Relaxed structures from a DFT study of CH3O adsorbed on N/Ti-terminated TiN(100)

They can include metastable forms and reference structures, such as a clean host or a free molecule. Learned potentials proposed many of the starting structures, and made any amorphous part.

A slab (CH3N48OTi48), relaxed in rev-vdW-DF2 with the first 48 atoms held:
101
Lattice="10.7848 0 0 -4.148 9.9552 0 0 0 22.5" pbc="T T F"
N 0.01 0 6
Ti 2.084 0.415 6
N 4.158 0.83 6
Ti 6.232 1.244 6
N 8.306 1.659 6
Ti -0.405 2.074 6
N 1.669 2.489 6
Ti 3.743 2.904 6
N 5.817 3.318 6
Ti 7.891 3.733 6
N -0.82 4.148 6
Ti 1.254 4.563 6
N 3.328 4.978 6
Ti 5.402 5.392 6
N 7.476 5.807 6
Ti -1.234 6.222 6
N 0.84 6.637 6
Ti 2.914 7.052 6
N 4.988 7.466 6
Ti 7.062 7.881 6
N -1.649 8.296 6
Ti 0.425 8.711 6
N 2.499 9.126 6
Ti 4.573 9.54 6
Ti 0.01 0 8.115
N 2.084 0.415 8.115
Ti 4.158 0.83 8.115
N 6.232 1.244 8.115
Ti 8.306 1.659 8.115
N -0.405 2.074 8.115
Ti 1.669 2.489 8.115
N 3.743 2.904 8.115
Ti 5.817 3.318 8.115
N 7.891 3.733 8.115
Ti -0.82 4.148 8.115
N 1.254 4.563 8.115
Ti 3.328 4.978 8.115
N 5.402 5.392 8.115
Ti 7.476 5.807 8.115
N -1.234 6.222 8.115
Ti 0.84 6.637 8.115
N 2.914 7.052 8.115
Ti 4.988 7.466 8.115
N 7.062 7.881 8.115
Ti -1.649 8.296 8.115
N 0.425 8.711 8.115
Ti 2.499 9.126 8.115
N 4.573 9.54 8.115
N 0.01 0 10.244
Ti 2.083 0.409 10.223
N 4.157 0.836 10.244
Ti 6.234 1.254 10.221
N 8.305 1.66 10.241
Ti -0.41 2.071 10.223
N 1.669 2.488 10.242
Ti 3.739 2.94 10.221
N 5.814 3.321 10.243
Ti 7.884 3.728 10.221
N -0.814 4.15 10.244
Ti 1.288 4.573 10.221
Ti 5.37 5.383 10.218
N 7.471 5.806 10.245
Ti -1.227 6.228 10.221
N 0.843 6.635 10.243
Ti 2.918 7.017 10.219
N 4.988 7.467 10.244
Ti 7.067 7.885 10.223
N -1.648 8.296 10.241
Ti 0.423 8.703 10.221
N 2.499 9.12 10.245
Ti 4.574 9.547 10.223
N 3.329 4.979 10.279
Ti 4.158 0.821 12.229
Ti 8.304 1.661 12.237
Ti 1.667 2.485 12.231
Ti 5.817 3.321 12.235
Ti -0.83 4.145 12.229
Ti 7.484 5.811 12.23
Ti 0.842 6.638 12.235
Ti 4.986 7.465 12.235
Ti -1.648 8.295 12.237
Ti 2.499 9.135 12.23
Ti -4.139 9.954 12.238
N 2.085 0.415 12.387
N 6.23 1.244 12.385
N -0.404 2.075 12.387
N 3.744 2.889 12.355
N 7.891 3.736 12.386
N 1.238 4.558 12.355
N 5.415 5.399 12.357
N -1.235 6.22 12.385
N 2.914 7.067 12.356
N 7.061 7.88 12.386
N 0.427 8.713 12.385
N 4.572 9.54 12.386
Ti 3.33 4.98 12.561
O 3.26 4.883 14.411
H 2.933 2.962 15.115
H 1.53 4.078 15.22
C 2.635 4.015 15.305
H 2.909 4.262 16.346

A slab (CH3N48OTi48), relaxed in rev-vdW-DF2 with the first 48 atoms held:
101
Lattice="10.7848 0 0 -4.148 9.9552 0 0 0 22.5" pbc="T T F"
N 0.01 0 6
Ti 2.084 0.415 6
N 4.158 0.83 6
Ti 6.232 1.244 6
N 8.306 1.659 6
Ti -0.405 2.074 6
N 1.669 2.489 6
Ti 3.743 2.904 6
N 5.817 3.318 6
Ti 7.891 3.733 6
N -0.82 4.148 6
Ti 1.254 4.563 6
N 3.328 4.978 6
Ti 5.402 5.392 6
N 7.476 5.807 6
Ti -1.234 6.222 6
N 0.84 6.637 6
Ti 2.914 7.052 6
N 4.988 7.466 6
Ti 7.062 7.881 6
N -1.649 8.296 6
Ti 0.425 8.711 6
N 2.499 9.126 6
Ti 4.573 9.54 6
Ti 0.01 0 8.115
N 2.084 0.415 8.115
Ti 4.158 0.83 8.115
N 6.232 1.244 8.115
Ti 8.306 1.659 8.115
N -0.405 2.074 8.115
Ti 1.669 2.489 8.115
N 3.743 2.904 8.115
Ti 5.817 3.318 8.115
N 7.891 3.733 8.115
Ti -0.82 4.148 8.115
N 1.254 4.563 8.115
Ti 3.328 4.978 8.115
N 5.402 5.392 8.115
Ti 7.476 5.807 8.115
N -1.234 6.222 8.115
Ti 0.84 6.637 8.115
N 2.914 7.052 8.115
Ti 4.988 7.466 8.115
N 7.062 7.881 8.115
Ti -1.649 8.296 8.115
N 0.425 8.711 8.115
Ti 2.499 9.126 8.115
N 4.573 9.54 8.115
Ti 2.086 0.422 10.223
N 4.158 0.83 10.243
Ti 6.23 1.236 10.223
N 8.305 1.664 10.245
Ti -0.402 2.084 10.221
N 1.668 2.489 10.24
Ti 3.737 2.898 10.223
N 5.817 3.317 10.245
Ti 7.888 3.767 10.218
N -0.823 4.15 10.242
Ti 1.246 4.556 10.221
N 3.334 4.979 10.245
Ti 5.435 5.403 10.218
Ti -1.269 6.211 10.221
N 0.834 6.635 10.245
Ti 2.921 7.058 10.221
N 4.991 7.464 10.242
Ti 7.065 7.845 10.221
N -1.649 8.296 10.243
Ti 0.431 8.716 10.223
N 2.5 9.125 10.24
Ti 4.57 9.53 10.221
N -4.137 9.949 10.245
N 7.476 5.806 10.278
Ti 0.009 0.009 12.229
Ti 4.159 0.831 12.238
Ti 8.305 1.65 12.23
Ti 1.667 2.49 12.236
Ti 5.818 3.32 12.235
Ti -0.822 4.147 12.235
Ti 3.32 4.973 12.23
Ti 0.848 6.639 12.229
Ti 4.988 7.464 12.235
Ti -1.647 8.299 12.231
Ti 2.5 9.124 12.236
N 2.083 0.413 12.387
N 6.233 1.245 12.386
N -0.407 2.072 12.385
N 3.744 2.905 12.386
N 7.891 3.719 12.356
N 1.254 4.565 12.385
N 5.39 5.386 12.357
N -1.22 6.227 12.355
N 2.913 7.048 12.385
N 7.061 7.896 12.356
N 0.424 8.709 12.387
N 4.575 9.541 12.385
Ti 7.476 5.806 12.564
O 7.542 5.901 14.414
H -1.555 6.846 15.157
H -3.068 7.813 15.194
C -2.654 6.789 15.312
H 7.951 6.467 16.353

A slab (CH3N48OTi48), relaxed in rev-vdW-DF2 with the first 48 atoms held:
101
Lattice="10.7848 0 0 -4.148 9.9552 0 0 0 22.5" pbc="T T F"
N 0.01 0 6
Ti 2.084 0.415 6
N 4.158 0.83 6
Ti 6.232 1.244 6
N 8.306 1.659 6
Ti -0.405 2.074 6
N 1.669 2.489 6
Ti 3.743 2.904 6
N 5.817 3.318 6
Ti 7.891 3.733 6
N -0.82 4.148 6
Ti 1.254 4.563 6
N 3.328 4.978 6
Ti 5.402 5.392 6
N 7.476 5.807 6
Ti -1.234 6.222 6
N 0.84 6.637 6
Ti 2.914 7.052 6
N 4.988 7.466 6
Ti 7.062 7.881 6
N -1.649 8.296 6
Ti 0.425 8.711 6
N 2.499 9.126 6
Ti 4.573 9.54 6
Ti 0.01 0 8.115
N 2.084 0.415 8.115
Ti 4.158 0.83 8.115
N 6.232 1.244 8.115
Ti 8.306 1.659 8.115
N -0.405 2.074 8.115
Ti 1.669 2.489 8.115
N 3.743 2.904 8.115
Ti 5.817 3.318 8.115
N 7.891 3.733 8.115
Ti -0.82 4.148 8.115
N 1.254 4.563 8.115
Ti 3.328 4.978 8.115
N 5.402 5.392 8.115
Ti 7.476 5.807 8.115
N -1.234 6.222 8.115
Ti 0.84 6.637 8.115
N 2.914 7.052 8.115
Ti 4.988 7.466 8.115
N 7.062 7.881 8.115
Ti -1.649 8.296 8.115
N 0.425 8.711 8.115
Ti 2.499 9.126 8.115
N 4.573 9.54 8.115
N 0.007 0.002 10.241
Ti 2.076 0.408 10.22
N 4.163 0.832 10.245
Ti 6.264 1.256 10.218
Ti -0.44 2.062 10.221
N 1.663 2.487 10.244
Ti 3.75 2.91 10.22
N 5.819 3.317 10.243
Ti 7.893 3.699 10.218
N -0.82 4.149 10.244
Ti 1.26 4.568 10.224
N 3.329 4.977 10.24
Ti 5.399 5.383 10.22
N 7.477 5.801 10.245
Ti -1.232 6.229 10.223
N 0.839 6.637 10.243
Ti 2.911 7.045 10.224
N 4.987 7.473 10.244
Ti 7.065 7.891 10.22
N -1.65 8.296 10.24
Ti 0.419 8.706 10.223
N 2.498 9.126 10.244
Ti 4.57 9.577 10.221
N 8.305 1.66 10.278
Ti 4.15 0.827 12.23
Ti 1.677 2.493 12.229
Ti 5.818 3.318 12.236
Ti -0.822 4.148 12.234
Ti 3.329 4.977 12.236
Ti 7.476 5.816 12.23
Ti 0.839 6.637 12.238
Ti 4.987 7.457 12.229
Ti -1.65 8.296 12.236
Ti 2.498 9.127 12.233
Ti -4.135 9.953 12.232
N 2.084 0.417 12.385
N 6.218 1.242 12.356
N -0.39 2.078 12.356
N 3.742 2.902 12.385
N 7.888 3.747 12.356
N 1.253 4.561 12.387
N 5.404 5.394 12.385
N -1.236 6.221 12.387
N 2.914 7.054 12.387
N 7.059 7.88 12.385
N 0.425 8.713 12.387
N 4.575 9.526 12.356
Ti 8.304 1.66 12.564
O 8.397 1.596 14.414
H -0.478 1.404 15.194
H 5.174 9.859 15.174
C 9.278 1.004 15.318
H 8.959 1.199 16.357
